Relaxed structures from a DFT study of one NH3 molecule in hydrogenated amorphous silicon nitride (SiN:H) with 20% H (modelled as Si44N62H26)

They can include metastable forms, forms that only their symmetry keeps from distorting, and reference structures, such as a clean host or a free molecule. Many lattices were held, and may come from another functional. Learned potentials proposed many of the starting structures, and made any amorphous part.

A cell of the film with one added NH3 (29 H, 63 N and 44 Si atoms), relaxed in r2SCAN+rVV10:
136
Lattice="11.0568 -0.1076 -0.2274 -0.1073 10.9765 0.3192 -0.229 0.3193 11.3428" pbc="T T T"
H 9.578 6.692 0.213
Si 3.019 9.099 0.374
H 2.898 6.77 0.518
N 1.79 1.196 0.574
H 8.495 7.819 0.697
N 5.575 1.503 0.77
H 8.146 6.214 0.799
N 3.575 7.488 0.803
N 4.355 10.059 0.808
N 8.65 0.89 1.042
Si 4.734 2.98 0.984
N 6.091 4.093 1.015
N 8.892 6.903 0.951
N 8.88 4.004 1.061
Si 0.702 10.822 1.249
H 1.312 4.466 1.257
N 0.771 3.614 1.421
N 1.767 9.481 1.504
Si 6.99 0.94 1.588
Si 1.915 2.36 1.81
N 3.409 3.188 2.027
Si 10.369 3.961 1.954
Si 7.45 3.692 2.072
N 10.985 0.156 2.189
H 5.04 5.222 2.348
H 6.505 6.418 2.326
N 6.581 10.313 2.317
N 10.691 8.246 2.377
Si 9.566 1.077 2.536
Si 3.831 7.169 2.54
H 10.186 9.118 2.541
Si 4.918 9.992 2.48
Si 9.727 6.914 2.575
N 10.656 5.5 2.707
H 7.313 9.702 2.658
N 7.086 2.118 2.844
N 4.254 5.558 2.913
Si 1.301 8.61 2.904
N 9.936 2.724 3.092
N 2.255 7.242 3.129
N 4.486 0.242 3.238
N 4.874 8.408 3.233
N 1.976 1.514 3.325
Si 3.4 4.183 3.485
N 7.818 4.595 3.492
Si 7.143 6.153 3.631
N 8.462 7.285 3.639
Si 0.972 0.219 3.813
N 8.796 0.37 3.945
Si 3.51 1.401 4.057
H 2.191 7.036 4.139
N 1.864 4.49 4.244
Si 9.117 3.645 4.33
N 1.368 9.554 4.347
H 5.057 11.035 4.322
Si 7.422 1.42 4.438
N 4.234 3.002 4.507
Si 0.474 5.54 4.508
H 1.684 3.656 4.814
Si 5.636 8.245 4.847
N 6.074 6.582 4.957
N 10.269 4.58 5.175
Si 8.588 7.946 5.232
N 0.755 6.959 5.341
N 0.32 0.485 5.421
N 8.206 2.631 5.353
N 7.163 8.975 5.374
N 6.186 0.61 5.533
N 9.975 8.933 5.458
Si 9.677 10.644 5.542
N 3.158 0.654 5.57
Si 0.632 8.575 5.681
H 3.621 8.984 5.754
Si 4.707 3.715 6.046
N 4.595 8.861 6.048
H 3.793 4.859 6.121
N 8.413 6.51 6.242
N 6.298 4.344 6.446
Si 4.59 0.889 6.522
Si 6.736 6.046 6.497
Si 7.049 10.25 6.534
Si 9.669 5.358 6.588
Si 1.609 11.047 6.744
Si 7.592 3.273 6.814
N 8.653 10.819 6.908
N 4.481 2.458 7.237
N 1.455 9.278 7.159
H 0.677 6.311 7.256
N 8.781 4.254 7.552
Si 4.743 9.202 7.748
N 7.387 1.912 7.822
H 3.883 5.535 7.836
N -0.099 5.936 7.803
N 1.702 0.891 7.932
Si 8.822 0.907 7.909
H 10.077 1.695 7.891
N 6.21 6.764 8.025
N 6.435 9.702 8.038
H 9.406 3.706 8.139
N 4.05 10.729 8.079
H 0.821 1.214 8.319
N 3.713 8.043 8.547
Si 4.557 6.549 8.64
H 9.194 8.316 8.607
Si 2.019 8.603 8.747
Si 2.945 0.239 8.894
Si 4.114 2.858 8.895
H 3.014 3.83 8.951
Si 10.523 6.484 9.067
N 9.042 7.413 9.064
Si 6.812 2.217 9.403
Si 7.369 7.082 9.371
N 5.616 3.448 9.562
N 0.855 7.602 9.629
Si 6.984 10.179 9.654
N 8.553 11.07 9.766
N 3.642 1.45 9.861
N 6.238 0.582 9.985
N 2.338 9.796 10.057
N 8.209 2.824 10.204
N 10.15 5.213 10.219
N 7.392 5.572 10.275
N 4.691 6.012 10.262
N 6.874 8.548 10.332
H 0.713 8.122 10.499
Si 5.867 4.841 10.63
H 10.396 1.694 10.71
Si 8.65 4.452 10.682
H -0.096 4.745 10.686
Si 8.972 1.351 10.752
Si 4.813 0.74 10.929
H 1.989 1.692 11.008
H 4.355 6.657 10.989
H 3.801 3.622 11.081
H 6.174 8.415 11.065
H 10.572 10.578 11.342

A cell of the film with one added NH3 (29 H, 63 N and 44 Si atoms), relaxed in r2SCAN+rVV10:
136
Lattice="11.0568 -0.1076 -0.2274 -0.1073 10.9765 0.3192 -0.229 0.3193 11.3428" pbc="T T T"
Si 3.027 9.095 0.361
H 2.94 6.748 0.49
N 1.803 1.235 0.559
N 5.539 1.519 0.77
N 3.573 7.492 0.8
N 4.347 10.067 0.802
N 8.612 0.902 1.036
Si 4.71 3 0.986
N 6.068 4.111 1.017
N 8.858 4.015 1.055
Si 0.713 10.864 1.217
H 1.275 4.485 1.271
N 0.755 3.621 1.438
N 1.782 9.529 1.484
Si 6.957 0.969 1.59
Si 1.904 2.377 1.816
Si 10.326 3.937 1.938
H 10.106 8.846 1.863
N 10.961 0.168 2.145
N 3.393 3.211 2.053
Si 7.433 3.729 2.067
N 10.718 8.071 2.103
H 5.064 5.246 2.345
H 6.572 6.468 2.291
N 6.556 10.352 2.352
Si 9.535 1.066 2.519
Si 3.846 7.178 2.524
H 7.3 9.695 2.549
Si 4.898 10.007 2.475
N 7.053 2.148 2.843
N 10.648 5.388 2.759
Si 1.266 8.606 2.813
N 4.277 5.572 2.916
N 9.908 2.702 3.085
N 2.266 7.271 3.11
N 4.45 0.244 3.243
Si 10.126 6.955 3.195
N 4.87 8.422 3.222
N 1.949 1.512 3.322
Si 3.431 4.198 3.504
N 7.82 4.605 3.501
Si 7.215 6.192 3.589
N 8.535 7.311 3.668
Si 0.927 0.218 3.777
N 8.765 0.384 3.941
Si 3.478 1.406 4.063
H 2.224 6.997 4.085
Si 9.087 3.625 4.322
N 1.258 9.527 4.289
H 5.018 11.03 4.326
Si 7.383 1.432 4.428
N 1.964 4.575 4.382
N 4.229 2.997 4.528
Si 0.447 5.358 4.485
Si 5.622 8.251 4.831
N 6.115 6.604 4.922
N 0.218 7.042 4.874
N 10.255 4.503 5.229
H 2.02 4.061 5.285
Si 8.522 7.979 5.267
N 0.306 0.463 5.409
N 8.173 2.628 5.356
N 7.124 9.008 5.383
N 6.152 0.621 5.542
N 9.893 8.981 5.497
Si 9.634 10.688 5.546
N 3.13 0.648 5.577
Si 0.496 8.595 5.614
H 3.593 8.931 5.774
N 4.576 8.834 6.043
Si 4.706 3.714 6.064
H 3.827 4.882 6.119
N 8.39 6.528 6.253
Si 4.573 0.886 6.524
N 6.286 4.356 6.454
Si 6.716 6.06 6.489
H 0.462 3.27 6.604
Si 9.635 5.391 6.579
Si 7.024 10.275 6.551
Si 1.599 10.961 6.706
Si 7.582 3.288 6.818
N 8.622 10.862 6.916
N 1.363 3.502 7.028
N 1.432 9.16 7.085
H 1.812 2.608 7.236
N 4.454 2.455 7.253
N 8.77 4.276 7.548
H 0.812 5.838 7.484
N -0.132 6.145 7.696
Si 4.745 9.177 7.744
N 7.365 1.938 7.83
N 1.649 0.737 7.931
Si 8.803 0.943 7.921
H 10.067 1.721 7.886
H 1.145 3.906 7.938
H 3.899 5.505 7.856
N 6.206 6.786 8.023
N 6.423 9.703 8.048
N 4.042 10.706 8.062
H 9.354 3.767 8.207
H 0.737 0.898 8.354
N 3.702 8.017 8.521
Si 4.565 6.537 8.648
H 9.201 8.312 8.566
Si 2.014 8.543 8.737
Si 4.122 2.856 8.92
H 3.036 3.836 9.014
N 9.052 7.402 9.008
Si 10.518 6.498 9.068
Si 2.842 11.164 9.206
Si 6.809 2.241 9.419
Si 7.39 7.108 9.376
N 5.607 3.463 9.585
N 0.904 7.521 9.645
Si 6.982 10.191 9.662
N 3.623 1.427 9.841
N 8.547 11.11 9.774
N 6.234 0.602 9.989
N 2.342 9.751 10.042
N 10.162 5.169 10.146
N 8.206 2.862 10.202
N 7.389 5.607 10.273
N 4.662 6.008 10.27
N 6.873 8.569 10.299
Si 5.872 4.875 10.64
H 0.86 7.915 10.588
Si 8.645 4.506 10.69
H -0.091 4.718 10.666
Si 8.954 1.389 10.757
H 10.382 1.725 10.751
Si 4.804 0.744 10.927
H 2.048 1.71 11.011
H 4.441 6.726 10.974
H 3.751 3.614 11.092
H 6.973 8.434 11.307
H 10.608 10.608 11.29

A cell of the film with one added NH3 (29 H, 63 N and 44 Si atoms), relaxed in r2SCAN+rVV10:
136
Lattice="11.0568 -0.1076 -0.2274 -0.1073 10.9765 0.3192 -0.229 0.3193 11.3428" pbc="T T T"
Si 3.03 9.155 0.375
H 2.959 6.797 0.502
N 1.806 1.294 0.583
N 5.534 1.573 0.811
N 3.578 7.55 0.819
N 4.345 10.122 0.828
Si 4.728 3.063 1.012
N 8.607 0.97 1.097
N 8.878 4.072 1.102
N 6.091 4.161 1.051
H 1.297 4.558 1.342
Si 0.719 10.925 1.251
N 0.775 3.688 1.466
N 1.78 9.579 1.495
Si 6.951 1.025 1.636
Si 1.918 2.438 1.836
H 10.116 8.879 1.899
Si 10.344 3.986 1.979
N 3.408 3.265 2.077
Si 7.455 3.775 2.113
N 10.733 8.106 2.13
N 10.973 0.215 2.175
H 6.608 6.498 2.335
H 5.092 5.303 2.397
N 6.572 10.393 2.362
Si 3.861 7.23 2.545
Si 4.92 10.04 2.491
Si 9.547 1.115 2.555
H 7.328 9.748 2.552
N 10.67 5.428 2.817
Si 1.28 8.653 2.828
N 7.053 2.2 2.891
N 4.291 5.628 2.951
N 9.94 2.743 3.12
N 2.28 7.316 3.135
N 4.475 0.281 3.247
Si 10.155 6.997 3.237
N 1.971 1.565 3.339
N 4.894 8.459 3.25
Si 3.467 4.243 3.53
N 7.868 4.646 3.55
Si 7.255 6.228 3.632
N 8.567 7.359 3.71
Si 0.946 0.27 3.798
H 5.135 0.084 4.025
N 8.778 0.417 3.959
Si 3.516 1.453 4.053
H 2.253 7.091 4.125
N 1.276 9.575 4.303
Si 9.136 3.652 4.375
N 1.977 4.574 4.42
Si 7.407 1.475 4.467
N 4.268 3.042 4.537
Si 0.472 5.402 4.54
N 0.259 7.088 4.917
Si 5.652 8.284 4.869
N 6.153 6.635 4.963
H 1.918 3.796 5.085
N 10.327 4.506 5.295
Si 8.55 8.018 5.31
N 0.324 0.513 5.425
N 8.217 2.655 5.389
N 7.147 9.045 5.433
N 3.171 0.693 5.557
N 6.152 0.669 5.555
Si 0.536 8.653 5.64
N 9.927 9.022 5.557
Si 9.643 10.736 5.57
H 3.619 8.992 5.792
Si 4.77 3.746 6.078
H 3.876 4.907 6.139
N 4.596 8.874 6.07
N 8.442 6.55 6.289
Si 4.591 0.936 6.53
N 6.349 4.367 6.487
Si 6.763 6.072 6.523
Si 9.68 5.391 6.633
Si 7.03 10.342 6.585
Si 1.644 11.073 6.709
Si 7.641 3.267 6.878
N 8.604 10.936 6.904
N 1.478 9.24 7.108
N 4.483 2.498 7.26
N 8.809 4.29 7.602
H 0.842 5.749 7.617
N -0.083 6.149 7.748
Si 4.761 9.239 7.77
N 1.725 0.905 7.897
N 7.458 1.916 7.88
H 3.924 5.574 7.856
Si 8.981 0.839 8.028
H 10.088 1.827 8.012
N 6.239 6.819 8.044
H 9.106 7.989 8.117
N 6.429 9.76 8.085
N 4.034 10.759 8.069
H 0.895 1.404 8.198
H 9.405 3.766 8.238
H -0.113 9.92 8.177
N 3.738 8.072 8.562
Si 4.596 6.585 8.668
N 10.407 10.262 8.697
Si 2.06 8.593 8.763
Si 2.954 0.284 8.89
Si 4.123 2.914 8.92
H 3.014 3.883 8.954
N 9.059 7.411 8.958
Si 10.546 6.528 9.107
H 9.824 9.537 9.117
Si 6.827 2.264 9.42
Si 7.397 7.148 9.403
N 8.558 0.216 9.614
N 5.616 3.507 9.59
N 0.937 7.566 9.668
Si 6.938 10.253 9.724
H 0.021 10.61 9.653
N 3.6 1.511 9.873
N 6.163 0.655 10
N 2.342 9.833 10.048
N 10.174 5.246 10.224
N 8.176 2.933 10.267
N 7.4 5.669 10.322
N 4.677 6.045 10.286
N 6.875 8.606 10.328
H 0.901 7.958 10.612
Si 8.649 4.563 10.735
Si 5.889 4.908 10.66
Si 8.921 1.47 10.825
H 10.357 1.779 10.803
H -0.081 4.816 10.786
Si 4.775 0.817 10.961
H 2.033 1.779 11.026
H 4.464 6.767 10.987
H 3.774 3.69 11.117
H 6.941 8.459 11.337
H 10.597 10.672 11.343

A cell of the film with one added NH3 (29 H, 63 N and 44 Si atoms), relaxed in r2SCAN+rVV10:
136
Lattice="11.0568 -0.1076 -0.2274 -0.1073 10.9765 0.3192 -0.229 0.3193 11.3428" pbc="T T T"
Si 3.01 9.031 0.36
N 1.802 1.149 0.544
H 2.88 6.689 0.523
H 0.933 4.005 0.64
N 5.514 1.457 0.781
N 3.54 7.421 0.809
N 4.334 10.002 0.798
Si 4.682 2.938 0.988
N 6.031 4.052 1.037
N 8.58 0.848 1.057
N 8.809 3.982 1.086
Si 0.696 10.783 1.215
N 0.635 3.422 1.422
N 1.775 9.457 1.496
Si 6.929 0.912 1.611
Si 1.865 2.286 1.821
H 10.095 8.759 1.859
N 3.351 3.137 2.038
Si 10.287 3.868 1.953
N 10.946 0.104 2.14
Si 7.402 3.675 2.099
N 10.708 7.99 2.113
H 6.56 6.383 2.319
H 5.049 5.175 2.386
N 6.536 10.289 2.362
Si 9.52 1.007 2.529
Si 3.824 7.108 2.535
Si 4.883 9.932 2.476
H 7.286 9.638 2.555
N 10.616 5.306 2.797
Si 1.253 8.532 2.822
N 7.021 2.087 2.865
N 4.248 5.502 2.938
N 9.888 2.636 3.111
N 2.251 7.198 3.139
N 4.426 0.168 3.24
Si 10.113 6.881 3.211
N 4.857 8.349 3.229
N 1.924 1.451 3.339
Si 3.402 4.119 3.489
N 7.809 4.532 3.545
Si 7.209 6.12 3.617
N 8.524 7.243 3.687
Si 0.905 0.145 3.779
N 8.748 0.314 3.948
Si 3.462 1.331 4.06
H 2.227 6.972 4.129
N 1.24 9.457 4.294
H 4.998 10.958 4.322
Si 7.37 1.363 4.44
Si 9.09 3.549 4.362
N 1.917 4.443 4.384
N 4.21 2.926 4.513
Si 0.42 5.284 4.517
Si 5.609 8.182 4.846
N 6.102 6.536 4.942
N 0.211 6.97 4.896
H 1.854 3.659 5.042
N 10.279 4.399 5.29
Si 8.514 7.903 5.29
N 0.285 0.399 5.405
N 8.157 2.551 5.379
N 7.113 8.931 5.402
N 6.14 0.543 5.543
N 9.881 8.912 5.509
N 3.12 0.581 5.575
Si 0.484 8.532 5.631
Si 9.616 10.62 5.554
H 3.581 8.879 5.785
Si 4.696 3.639 6.051
H 3.773 4.772 6.14
N 4.561 8.77 6.056
N 8.387 6.447 6.273
Si 4.569 0.809 6.515
N 6.265 4.29 6.462
Si 6.706 5.993 6.509
Si 9.631 5.303 6.623
Si 7.012 10.202 6.563
Si 1.579 10.925 6.708
Si 7.56 3.217 6.834
N 8.607 10.788 6.928
N 1.413 9.119 7.095
N 4.464 2.376 7.234
N 8.739 4.199 7.577
H 0.763 5.627 7.659
N 7.351 1.867 7.847
H 3.876 5.491 7.813
N -0.149 6.066 7.753
Si 4.726 9.119 7.76
N 1.626 0.723 7.922
Si 8.789 0.873 7.929
H 10.05 1.642 7.874
N 6.185 6.728 8.037
N 6.406 9.642 8.063
N 4.03 10.652 8.068
H 9.33 3.67 8.214
H 0.709 0.722 8.366
H 0.859 2.899 8.521
N 3.677 7.971 8.544
Si 4.538 6.488 8.649
H 9.158 8.333 8.646
Si 1.982 8.502 8.747
Si 4.162 2.789 8.895
H 3.155 3.843 8.899
N 9.012 7.396 9.028
Si 10.464 6.477 9.108
Si 2.823 11.126 9.195
Si 6.828 2.188 9.441
Si 7.357 7.064 9.397
N 0.757 3.291 9.457
N 5.622 3.4 9.598
H 1.658 3.722 9.662
N 0.854 7.512 9.66
Si 6.966 10.133 9.677
N 3.625 1.381 9.836
N 8.536 11.046 9.788
H 10.75 4.376 9.865
N 6.236 0.55 10.008
N 2.318 9.721 10.045
H 0.692 2.506 10.107
N 8.229 2.813 10.215
N 10.113 5.154 10.177
N 7.346 5.572 10.308
N 4.61 5.926 10.263
N 6.827 8.519 10.32
H 0.819 7.907 10.603
Si 8.621 4.483 10.72
Si 5.842 4.822 10.656
Si 8.932 1.324 10.785
H 10.363 1.588 10.838
Si 4.802 0.682 10.928
H 4.364 6.636 10.97
H 2.281 1.454 11.146
H 3.735 3.547 11.082
H 6.906 8.382 11.329
H 10.603 10.494 11.294

A cell of the film with one added NH3 (29 H, 63 N and 44 Si atoms), relaxed in r2SCAN+rVV10:
136
Lattice="10.9457 0.0126 0.1342 0.0137 10.8447 -0.291 0.1327 -0.2902 11.6509" pbc="T T T"
Si 2.037 7.386 -0.04
N 9.896 9.175 0.02
Si 4.765 0.724 0.092
N 4.489 4.021 0.228
N 3.516 6.418 0.2
N 9.441 6.41 0.317
N 6.512 6.567 0.342
N 0.708 3.277 0.505
Si 6.115 3.325 0.531
H 7.983 10.801 0.683
Si 7.929 5.639 0.776
Si 0.07 1.73 1.022
H 0.245 4.011 1.046
Si 10.149 7.833 1.093
N 5.023 8.687 1.19
N 1.173 0.375 1.271
N 0.949 7.467 1.302
Si 3.867 5.228 1.391
N 4.663 0.56 1.803
Si 5.9 7.337 1.774
H 3.187 2.548 1.857
H 2.016 4.015 2.131
N 5.809 3.209 2.313
H 9.406 7.936 2.342
Si 4.41 9.89 2.29
H 9.119 2.284 2.434
H 7.472 8.858 2.36
N 2.653 4.737 2.465
N 7.73 5.284 2.456
N 5.07 5.934 2.476
Si 1.477 10.609 2.546
Si 4.387 2.126 2.558
N 10.104 2.085 2.626
N 2.767 9.463 2.596
Si 1.579 8.135 2.791
N 6.97 8.136 2.89
Si 6.217 4.747 3.11
H 8.558 5.186 3.065
N 0.385 9.354 3.055
H 10.612 5.613 3.159
N 5.174 10.093 3.848
N 1.236 1.106 3.86
N 10.2 5.199 4
N 1.929 6.915 4.004
Si 2.549 5.231 4.092
Si 10.464 1.422 4.185
N 3.939 1.829 4.212
H 10.781 4.381 4.198
H 9.232 7.582 4.193
Si 6.245 8.827 4.298
N 9.299 0.117 4.445
Si 10.344 9.584 4.517
H 4.73 7.088 4.565
H 10.386 5.881 4.74
Si 2.302 2.056 4.88
N 1.885 3.781 4.897
N 6.256 4.665 4.863
H 3.776 5.463 4.869
H 2.125 7.417 4.878
Si 5.128 0.803 4.957
N 6.693 1.53 4.974
N 9.621 8.119 4.97
N 5.545 7.451 5.068
H 8.857 4.145 5.267
N 7.31 9.531 5.423
Si 7.906 0.321 5.503
Si 6.753 3.172 5.678
H 1.346 3.959 5.747
N 10.647 1.985 5.833
N 0.268 10 5.799
N 8.4 3.466 5.875
Si 6.336 6.167 5.891
H 3.057 9.6 5.952
Si 8.396 8.339 6.155
N 2.096 1.257 6.485
N 7.878 6.741 6.529
H 0.257 9.276 6.512
N 4.701 0.777 6.596
Si 0.461 0.738 6.699
Si 9.335 2.415 6.811
H 5.379 8.886 6.835
Si 3.218 0.038 6.957
H 9.924 5.234 6.998
N 8.421 0.908 7.053
H 2.906 6.471 7.214
N 6.049 3.168 7.3
N 5.56 5.911 7.394
N 8.926 9.053 7.601
Si 8.854 5.896 7.782
N 5.21 8.717 7.823
Si 5.225 1.796 7.914
H 9.87 3.041 8.009
H 1.001 5.323 8
N 3.088 6.676 8.2
Si 8.994 -0.149 8.337
Si 6.22 4.621 8.294
Si 4.76 7.154 8.342
N 10.595 0.522 8.402
H 8.558 8.55 8.411
H 7.733 2.393 8.48
N 3.33 -0.158 8.662
N 6.061 0.579 8.795
N 7.887 4.847 8.76
H 10.251 7.559 8.777
Si 5.004 10.11 8.785
N 9.671 6.767 9.047
N 4.069 2.402 9.101
Si 1.944 5.732 9.066
H 1.513 9.548 9.205
N 7.997 2.312 9.457
Si 2.937 1.234 9.622
N 1.346 1.908 9.712
N 5.308 4.716 9.719
N 8.351 10.545 9.723
Si 0.211 0.659 9.859
Si 8.564 3.778 10.033
N 2.373 4.326 10.003
N 5.077 7.338 10.018
N 1.061 10.059 9.961
Si 7.146 0.968 10.055
Si 4.003 3.736 10.175
N 10.324 4.204 10.154
N 1.072 6.574 10.333
Si 10.374 5.953 10.417
Si 0.946 3.396 10.46
N 5.276 9.898 10.491
Si 5.291 5.952 10.928
H 10.844 8.961 11.034
N 3.284 0.711 11.214
Si 4.607 8.509 11.182
N 2.881 8.671 11.303
Si 2.165 10.247 11.28
Si 9.141 10.326 11.283
N 6.231 1.49 11.437
N 10.2 0.882 11.451
N 7.749 3.856 11.602

A cell of the film with one added NH3 (29 H, 63 N and 44 Si atoms), relaxed in r2SCAN+rVV10:
136
Lattice="10.9457 0.0126 0.1342 0.0137 10.8447 -0.291 0.1327 -0.2902 11.6509" pbc="T T T"
Si 2.083 7.37 -0.101
N 7.65 4.154 0.003
N 9.924 9.183 0.007
Si 4.772 0.767 0.11
N 3.624 6.463 0.179
N 4.493 3.978 0.296
N 9.479 6.418 0.326
N 6.545 6.554 0.425
H 1.953 2.752 0.534
N 0.974 3.084 0.482
Si 6.142 3.341 0.578
H 8.036 10.824 0.694
Si 7.981 5.652 0.819
Si 0.098 1.681 1.03
Si 10.2 7.84 1.083
N 5.077 8.723 1.217
N 1.193 0.319 1.279
N 1.009 7.524 1.258
Si 3.846 5.256 1.393
H 1.783 4.252 1.551
N 4.65 0.6 1.822
Si 5.886 7.333 1.825
H 3.195 2.666 2.024
N 2.411 4.82 2.158
H 9.458 7.966 2.335
Si 4.44 9.917 2.31
H 9.101 2.131 2.409
N 5.854 3.211 2.365
N 7.764 5.288 2.516
N 5.047 5.911 2.52
H 7.532 8.758 2.452
N 10.098 2.022 2.607
Si 4.423 2.156 2.603
N 2.81 9.46 2.612
Si 1.504 10.585 2.56
Si 1.626 8.126 2.773
H 8.595 4.98 3.02
N 6.954 8.085 2.967
N 0.427 9.331 3.086
Si 6.218 4.757 3.155
H 0.128 5.033 3.403
Si 1.604 5.12 3.607
N 1.26 1.099 3.854
N 1.959 6.838 3.916
N 5.206 10.117 3.87
Si 10.483 1.408 4.181
N 3.982 1.845 4.252
H 9.406 7.456 4.284
Si 6.238 8.823 4.346
N 9.332 0.094 4.469
Si 10.387 9.56 4.547
H 4.662 7.126 4.643
Si 2.333 2.07 4.84
N 1.882 3.805 4.791
N 6.228 4.682 4.918
H 2.011 7.175 4.879
Si 5.167 0.818 4.989
N 6.73 1.545 5.001
N 9.666 8.103 5.029
N 5.494 7.469 5.135
H 1.038 3.805 5.381
N 7.33 9.527 5.443
Si 7.934 0.312 5.515
H 8.847 4.335 5.548
Si 6.773 3.19 5.705
N 10.673 1.989 5.828
N 8.433 3.457 5.84
N 0.324 10.01 5.814
Si 6.302 6.188 5.946
H 3.097 9.649 5.947
Si 8.411 8.33 6.176
N 2.129 1.306 6.479
H 2.525 4.754 6.533
H 0.286 9.3 6.542
N 4.742 0.811 6.628
N 7.858 6.74 6.568
Si 0.495 0.753 6.701
Si 9.36 2.415 6.808
H 5.273 8.92 6.84
Si 3.251 0.079 6.962
H 9.908 5.251 6.994
N 8.44 0.918 7.06
N 6.078 3.203 7.338
H 3.933 4.693 7.338
N 2.924 4.531 7.45
N 5.532 5.912 7.465
H 2.768 3.527 7.583
N 8.944 9.056 7.614
Si 8.873 5.913 7.826
N 5.256 8.756 7.843
Si 5.276 1.816 7.95
H 9.885 3.066 7.999
H 0.83 5.376 8.116
Si 9.009 -0.147 8.346
N 10.607 0.527 8.394
Si 6.266 4.636 8.367
N 3.077 6.943 8.422
Si 4.793 7.212 8.395
H 8.64 8.539 8.442
H 7.8 2.399 8.514
N 3.364 -0.138 8.667
N 6.107 0.604 8.82
N 7.926 4.859 8.814
H 10.372 7.476 8.768
H 2.677 7.794 8.829
Si 5.046 10.143 8.804
Si 2.057 5.607 8.906
N 4.117 2.419 9.136
N 9.719 6.756 9.075
H 1.55 9.623 9.169
N 8.032 2.326 9.497
Si 2.959 1.253 9.616
N 1.375 1.931 9.589
N 8.376 10.554 9.734
Si 0.244 0.685 9.839
N 5.34 4.729 9.785
N 5.286 7.403 10.042
N 1.089 10.082 9.95
Si 7.18 0.982 10.091
Si 8.61 3.776 10.097
N 2.414 4.313 10.099
N 10.365 4.16 10.243
Si 4.042 3.736 10.253
N 1.142 6.528 10.303
Si 10.464 5.931 10.442
Si 0.996 3.373 10.474
N 5.298 9.95 10.512
Si 5.365 6.008 10.95
H 10.849 8.933 10.994
N 3.281 0.746 11.226
Si 4.682 8.53 11.199
N 2.946 8.67 11.252
Si 2.194 10.23 11.275
Si 9.179 10.334 11.281
N 10.233 0.905 11.44
N 6.259 1.511 11.469

A cell of the film with one added NH3 (29 H, 63 N and 44 Si atoms), relaxed in r2SCAN+rVV10:
136
Lattice="10.9457 0.0126 0.1342 0.0137 10.8447 -0.291 0.1327 -0.2902 11.6509" pbc="T T T"
N 7.635 4.164 -0.018
Si 2.054 7.407 -0.013
H 7.51 8.219 -0.027
Si 4.757 0.761 0.064
N 3.55 6.45 0.214
N 4.485 4.037 0.253
N 9.414 6.498 0.336
N 6.496 6.534 0.418
H 1.889 2.773 0.541
N 0.911 3.105 0.478
Si 6.12 3.343 0.541
N 9.984 9.312 0.471
Si 7.945 5.641 0.825
H 10.766 9.887 0.799
H 7.901 0.147 0.902
Si 0.029 1.677 1.003
N 5.055 8.705 1.196
N 1.183 0.335 1.278
Si 10.219 7.792 1.256
Si 3.801 5.236 1.418
N 1.029 7.471 1.356
H 1.733 4.25 1.642
N 4.659 0.589 1.777
Si 5.846 7.316 1.828
H 3.204 2.634 1.95
N 2.405 4.771 2.241
N 5.835 3.211 2.325
Si 4.457 9.924 2.289
H 9.06 2.025 2.427
H 7.516 8.765 2.39
N 7.739 5.28 2.507
N 5.02 5.901 2.525
N 10.068 2.028 2.605
Si 4.419 2.138 2.568
H 9.575 7.609 2.556
N 2.83 9.488 2.63
Si 1.535 10.631 2.569
Si 1.664 8.149 2.834
N 6.958 8.084 2.92
H 8.572 4.996 3.022
Si 6.199 4.742 3.144
N 0.456 9.363 3.087
H 0.188 5.039 3.562
Si 1.67 5.128 3.726
N 1.287 1.17 3.836
N 5.243 10.125 3.833
N 2.02 6.868 3.977
Si 10.504 1.446 4.177
N 3.993 1.83 4.212
H 9.501 7.456 4.287
Si 6.267 8.832 4.311
N 9.358 0.117 4.462
Si 10.411 9.593 4.545
H 4.699 7.126 4.606
Si 2.367 2.111 4.866
N 2.066 3.867 4.918
N 6.246 4.684 4.895
H 2.119 7.22 4.931
Si 5.184 0.824 4.956
N 6.745 1.56 4.971
N 9.716 8.124 5.025
N 5.526 7.478 5.102
N 7.357 9.537 5.406
Si 7.953 0.335 5.49
H 8.866 4.332 5.485
Si 6.782 3.196 5.693
N 10.688 2.018 5.823
H 1.502 4.011 5.764
N 0.347 10.037 5.808
N 8.436 3.497 5.863
Si 6.332 6.193 5.916
H 3.106 9.638 5.9
Si 8.444 8.348 6.136
N 2.146 1.308 6.464
N 7.893 6.763 6.534
H 0.311 9.329 6.536
N 4.746 0.796 6.589
Si 0.512 0.782 6.698
Si 9.377 2.442 6.8
Si 3.251 0.068 6.922
H 5.363 8.868 6.852
N 8.438 0.953 7.034
H 9.949 5.291 7.042
N 6.075 3.195 7.313
H 2.938 6.452 7.28
N 5.578 5.931 7.426
N 8.968 9.082 7.575
Si 8.871 5.948 7.816
Si 5.238 1.822 7.913
N 5.232 8.725 7.851
H 9.894 3.08 8.003
H 1.023 5.322 8.051
Si 9.024 -0.108 8.302
Si 6.241 4.638 8.32
N 3.116 6.67 8.264
N 10.618 0.546 8.373
H 7.758 2.46 8.45
Si 4.785 7.164 8.385
H 8.513 8.619 8.358
N 3.338 -0.144 8.627
N 6.058 0.609 8.8
N 7.902 4.918 8.801
H 10.329 7.556 8.81
Si 5 10.142 8.771
N 4.061 2.42 9.082
Si 1.966 5.723 9.12
N 9.697 6.809 9.101
H 1.486 9.526 9.193
N 7.952 2.408 9.442
Si 2.908 1.246 9.573
N 1.323 1.916 9.607
N 5.321 4.718 9.745
N 8.386 -0.185 9.928
Si 0.186 0.646 9.86
N 1.061 10.065 9.942
Si 7.173 1.026 10.029
Si 8.572 3.819 10.063
N 2.384 4.314 10.057
N 5.146 7.347 10.055
Si 4.017 3.728 10.186
N 10.338 4.213 10.242
H 8.458 7.958 10.231
N 1.096 6.572 10.376
H 7.084 8.877 10.415
Si 0.954 3.359 10.459
Si 10.409 5.971 10.481
N 5.266 9.914 10.484
N 7.938 8.568 10.884
Si 5.284 5.941 10.968
N 3.267 0.737 11.185
Si 4.604 8.518 11.195
Si 2.154 10.245 11.249
N 2.894 8.682 11.3
Si 9.018 10.148 11.285
N 6.223 1.528 11.41
N 10.177 0.828 11.452
